Relaxed structures from a DFT study of gaseous Ti(OiPr)2; name: diisopropoxotitanium

They can include metastable forms and fragments. An ion may have rearranged or come apart. Learned potentials proposed many of the starting structures.

The neutral form of Ti(OiPr)2 (6 C, 14 H, 2 O and 1 Ti atoms, triplet), relaxed in ωB97X-D3(BJ):
23
pbc="F F F"
Ti -0.703 0.461 -0.75
C 1.297 3.313 1.147
C -0.184 2.953 1.215
C -0.606 2.509 2.613
O -0.472 1.94 0.285
H 1.912 2.441 1.424
H 1.571 3.618 0.125
H 1.537 4.141 1.834
H -0.777 3.846 0.936
H -1.675 2.247 2.627
H -0.433 3.308 3.353
H -0.028 1.621 2.919
C 0.75 -2.787 -2.542
C -0.566 -2.575 -1.8
C -0.676 -3.455 -0.558
O -0.697 -1.223 -1.44
H 0.853 -3.831 -2.877
H 1.6 -2.547 -1.882
H 0.803 -2.131 -3.425
H -1.4 -2.824 -2.484
H 0.146 -3.229 0.141
H -0.624 -4.524 -0.823
H -1.63 -3.271 -0.04

The cation of Ti(OiPr)2 (6 C, 14 H, 2 O and 1 Ti atoms, charge +1, doublet), relaxed in ωB97X-D3(BJ):
23
pbc="F F F"
Ti -0.904 0.956 -1.575
C 1.202 2.99 1.022
C -0.247 2.54 1.079
C -0.526 1.495 2.146
O -0.608 1.99 -0.209
H 1.871 2.129 0.861
H 1.359 3.723 0.216
H 1.482 3.467 1.973
H -0.909 3.411 1.218
H -1.583 1.188 2.133
H -0.304 1.907 3.142
H 0.109 0.607 1.994
C 0.67 -2.595 -2.31
C -0.564 -2.187 -1.523
C -0.459 -2.454 -0.031
O -0.791 -0.772 -1.724
H 0.827 -3.68 -2.218
H 1.566 -2.086 -1.921
H 0.555 -2.358 -3.378
H -1.457 -2.684 -1.936
H 0.417 -1.939 0.394
H -0.341 -3.533 0.15
H -1.365 -2.118 0.496

The anion of Ti(OiPr)2 (6 C, 14 H, 2 O and 1 Ti atoms, charge -1, doublet), relaxed in ωB97X-D3(BJ):
23
pbc="F F F"
Ti -0.434 0.149 -0.223
C 1.085 3.661 0.993
C -0.239 2.972 1.34
C -0.371 2.744 2.849
O -0.356 1.775 0.657
H 1.929 3.021 1.301
H 1.155 3.808 -0.096
H 1.176 4.641 1.494
H -1.064 3.651 1.028
H -1.328 2.245 3.07
H -0.325 3.696 3.409
H 0.441 2.085 3.198
C 0.626 -2.826 -2.712
C -0.571 -2.687 -1.766
C -0.614 -3.833 -0.75
O -0.537 -1.466 -1.118
H 0.593 -3.777 -3.274
H 1.565 -2.784 -2.134
H 0.635 -1.988 -3.428
H -1.496 -2.748 -2.382
H 0.297 -3.814 -0.128
H -0.687 -4.816 -1.249
H -1.48 -3.707 -0.082
